Relaxed structures: Pm-3m Ca3PN(100) on I4/mmm Ca4P2O(001)

2 cells of Ca3PN(100) on 2 of Ca4P2O(001), with [001] along [010]; the film is strained by −4.6% and −4.6% in the plane and +1.6% along its normal. The learned potential PET-MAD placed the film on the substrate, for up to three pairs of terminations. DFT then relaxed up to 6 Å on each side of the interface, with the rest of the substrate held and the rest of the film rigid, and the same atoms of each slab alone.

The interface (54 Ca, 10 N, 6 O and 22 P atoms), relaxed in r2SCAN+rVV10:
92
Lattice="4.4829 0 0 0 8.9659 0 0 0 60.48" pbc="T T F"
Ca 0.003 0.005 7.077
Ca 0.003 4.488 7.077
P 2.236 2.239 7.526
P 2.236 6.722 7.526
O 4.482 4.481 9.547
O 4.482 8.964 9.547
Ca 4.48 2.241 9.591
Ca 2.239 4.482 9.588
Ca 4.48 6.724 9.591
Ca 2.239 8.965 9.588
P 2.241 2.241 11.647
P 2.241 6.724 11.647
Ca 0 0 12.207
Ca 0 4.483 12.207
Ca 2.241 2.241 14.51
Ca 2.241 6.724 14.51
P 0 0 15.069
P 0 4.483 15.069
Ca 2.241 0 17.11
Ca 0 2.241 17.11
O 2.241 2.241 17.11
Ca 2.241 4.483 17.11
Ca 0 6.724 17.11
O 2.241 6.724 17.11
P 0 0 19.151
P 0 4.483 19.151
Ca 2.241 2.241 19.711
Ca 2.241 6.724 19.711
Ca 0 0 22.014
Ca 0 4.483 22.014
P 2.241 2.241 22.573
P 2.241 6.724 22.573
O 4.482 4.483 24.526
O 0.001 0.001 24.64
Ca 2.243 0 24.57
Ca 4.482 2.254 24.604
Ca 2.242 4.484 24.637
Ca 4.482 6.713 24.605
P 2.236 2.166 26.676
P 2.237 6.802 26.676
Ca 0.024 0.003 27.06
Ca 0.026 4.483 27.275
N 4.116 4.482 29.453
Ca 2.424 2.866 29.555
Ca 2.442 6.114 29.554
Ca 0.012 4.486 31.839
Ca 4.481 0.007 32
P 2.219 2.185 32.232
P 2.219 6.792 32.23
N 4.469 0.005 34.311
Ca 2.231 4.489 34.293
N 4.471 4.488 34.312
Ca 4.469 6.723 34.348
Ca 2.228 0.006 34.388
Ca 4.468 2.254 34.35
Ca 4.47 0.005 36.721
P 2.229 2.247 36.721
Ca 4.47 4.488 36.721
P 2.229 6.73 36.721
Ca 2.229 0.005 39.107
N 4.47 0.005 39.107
Ca 4.47 2.247 39.107
Ca 2.229 4.488 39.107
N 4.47 4.488 39.107
Ca 4.47 6.73 39.107
Ca 4.47 0.005 41.493
P 2.229 2.247 41.493
Ca 4.47 4.488 41.493
P 2.229 6.73 41.493
Ca 2.229 0.005 43.878
N 4.47 0.005 43.878
Ca 4.47 2.247 43.878
Ca 2.229 4.488 43.878
N 4.47 4.488 43.878
Ca 4.47 6.73 43.878
Ca 4.47 0.005 46.264
P 2.229 2.247 46.264
Ca 4.47 4.488 46.264
P 2.229 6.73 46.264
Ca 4.47 6.728 48.413
Ca 2.229 0.049 48.641
N 4.47 0.003 48.617
Ca 2.229 4.447 48.639
N 4.47 4.487 48.692
Ca 4.468 2.237 48.903
P 2.226 6.698 50.687
Ca 4.467 4.784 51.01
Ca 4.469 8.543 51.012
P 2.225 2.327 51.055
Ca 4.467 1.922 53.053
N 4.467 8.787 53.315
Ca 2.227 8.047 53.395

The strained slab of Pm-3m Ca3PN(100) alone (30 Ca, 10 N and 10 P atoms), relaxed in r2SCAN+rVV10:
50
Lattice="4.4829 0 0 0 8.9659 0 0 0 38.4" pbc="T T F"
Ca 2.237 3.596 7.308
N 4.478 4.326 7.357
Ca 4.476 6.435 7.664
P 2.236 6.819 9.607
Ca 4.48 0.299 9.702
Ca 4.48 4.059 9.677
P 2.238 2.215 9.992
Ca 4.479 6.72 11.782
N 4.479 0.008 11.986
N 4.48 4.487 12.045
Ca 2.238 4.514 12.071
Ca 2.238 8.943 12.075
Ca 4.479 2.246 12.264
Ca 4.48 0.009 14.43
P 2.239 2.25 14.43
Ca 4.48 4.492 14.43
P 2.239 6.733 14.43
Ca 2.239 0.009 16.815
N 4.48 0.009 16.815
Ca 4.48 2.25 16.815
Ca 2.239 4.492 16.815
N 4.48 4.492 16.815
Ca 4.48 6.733 16.815
Ca 4.48 0.009 19.201
P 2.239 2.25 19.201
Ca 4.48 4.492 19.201
P 2.239 6.733 19.201
Ca 2.239 0.009 21.586
N 4.48 0.009 21.586
Ca 4.48 2.25 21.586
Ca 2.239 4.492 21.586
N 4.48 4.492 21.586
Ca 4.48 6.733 21.586
Ca 4.48 0.009 23.972
P 2.239 2.25 23.972
Ca 4.48 4.492 23.972
P 2.239 6.733 23.972
Ca 4.48 6.731 26.121
N 4.48 0.007 26.325
Ca 2.239 0.053 26.349
Ca 2.239 4.451 26.347
N 4.48 4.49 26.399
Ca 4.478 2.24 26.611
P 2.236 6.701 28.395
Ca 4.477 4.787 28.718
Ca 4.479 8.547 28.72
P 2.235 2.33 28.763
Ca 4.477 1.926 30.761
N 4.477 8.79 31.023
Ca 2.237 8.05 31.103

The interface (54 Ca, 10 N, 6 O and 22 P atoms), relaxed in r2SCAN+rVV10:
92
Lattice="4.4829 0 0 0 8.9659 0 0 0 60.48" pbc="T T F"
Ca 0.003 0.005 7.039
Ca 0.003 4.488 7.039
P 2.236 2.239 7.488
P 2.236 6.722 7.488
Ca 2.239 4.482 9.549
O 4.482 4.481 9.508
Ca 2.239 8.965 9.549
O 4.482 8.964 9.508
Ca 4.48 2.241 9.552
Ca 4.48 6.724 9.552
P 2.241 2.241 11.609
P 2.241 6.724 11.609
Ca 0 0 12.168
Ca 0 4.483 12.168
Ca 2.241 2.241 14.472
Ca 2.241 6.724 14.472
P 0 0 15.031
P 0 4.483 15.031
Ca 2.241 0 17.072
Ca 0 2.241 17.072
O 2.241 2.241 17.072
Ca 2.241 4.483 17.072
Ca 0 6.724 17.072
O 2.241 6.724 17.072
P 0 0 19.113
P 0 4.483 19.113
Ca 2.241 2.241 19.672
Ca 2.241 6.724 19.672
Ca 0 0 21.976
Ca 0 4.483 21.976
P 2.241 2.241 22.535
P 2.241 6.724 22.535
Ca 0 2.232 24.519
Ca 2.242 4.485 24.512
O 0 0.005 24.567
O 0 4.482 24.571
Ca 0 6.742 24.617
Ca 2.242 8.961 24.637
P 2.242 2.308 26.605
P 2.242 6.606 26.643
Ca 0 4.419 26.969
Ca 0.001 0.249 27.278
Ca 2.244 6.954 29.529
P 0.003 8.669 29.982
Ca 0.003 2.333 31.024
Ca 2.244 0.135 31.79
N 2.245 2.393 31.883
N 2.245 6.599 31.874
Ca 0.003 6.923 32.229
Ca 2.244 4.48 32.632
Ca 2.247 2.089 34.333
Ca 2.245 6.885 34.502
P 0.004 8.948 34.519
P 0.003 4.616 34.567
Ca 2.245 0.037 36.81
Ca 0.004 2.279 36.81
N 2.245 2.279 36.81
Ca 2.245 4.52 36.81
Ca 0.004 6.762 36.81
N 2.245 6.762 36.81
P 0.004 0.037 39.196
Ca 2.245 2.279 39.196
P 0.004 4.52 39.196
Ca 2.245 6.762 39.196
Ca 2.245 0.037 41.582
Ca 0.004 2.279 41.582
N 2.245 2.279 41.582
Ca 2.245 4.52 41.582
Ca 0.004 6.762 41.582
N 2.245 6.762 41.582
P 0.004 0.037 43.967
Ca 2.245 2.279 43.967
P 0.004 4.52 43.967
Ca 2.245 6.762 43.967
Ca 2.245 0.037 46.353
Ca 0.004 2.279 46.353
N 2.245 2.279 46.353
Ca 2.245 4.52 46.353
Ca 0.004 6.762 46.353
N 2.245 6.762 46.353
P 0.004 0.122 48.56
P 0.001 4.475 48.577
Ca 2.244 2.411 48.674
Ca 2.24 6.565 48.843
Ca 2.246 0.004 50.504
Ca 0.004 2.479 50.891
N 2.246 2.135 51.2
N 2.242 6.897 51.286
Ca 2.246 4.642 51.393
Ca 0.005 6.823 52.175
P 0.001 4.159 53.218
Ca 2.242 2.483 53.493

The strained slab of Pm-3m Ca3PN(100) alone (30 Ca, 10 N and 10 P atoms), relaxed in r2SCAN+rVV10:
50
Lattice="4.4829 0 0 0 8.9659 0 0 0 38.4" pbc="T T F"
Ca 2.248 7.006 7.239
P 0.006 8.645 7.54
Ca 0.007 2.304 8.623
Ca 2.248 0.154 9.396
N 2.249 2.413 9.468
N 2.248 6.608 9.492
Ca 0.007 6.945 9.85
Ca 2.248 4.487 10.249
Ca 2.25 2.099 11.955
Ca 2.249 6.893 12.123
P 0.008 8.963 12.141
P 0.007 4.624 12.187
Ca 2.25 0.047 14.429
Ca 0.008 2.288 14.429
N 2.25 2.288 14.429
Ca 2.25 4.53 14.429
Ca 0.008 6.771 14.429
N 2.25 6.771 14.429
P 0.008 0.047 16.814
Ca 2.25 2.288 16.814
P 0.008 4.53 16.814
Ca 2.25 6.771 16.814
Ca 2.25 0.047 19.2
Ca 0.008 2.288 19.2
N 2.25 2.288 19.2
Ca 2.25 4.53 19.2
Ca 0.008 6.771 19.2
N 2.25 6.771 19.2
P 0.008 0.047 21.585
Ca 2.25 2.288 21.585
P 0.008 4.53 21.585
Ca 2.25 6.771 21.585
Ca 2.25 0.047 23.971
Ca 0.008 2.288 23.971
N 2.25 2.288 23.971
Ca 2.25 4.53 23.971
Ca 0.008 6.771 23.971
N 2.25 6.771 23.971
P 0.008 0.131 26.178
P 0.005 4.485 26.195
Ca 2.248 2.421 26.293
Ca 2.245 6.574 26.462
Ca 2.25 0.013 28.122
Ca 0.008 2.489 28.509
N 2.25 2.144 28.818
N 2.247 6.907 28.904
Ca 2.25 4.652 29.012
Ca 0.009 6.833 29.794
P 0.005 4.168 30.836
Ca 2.246 2.493 31.111
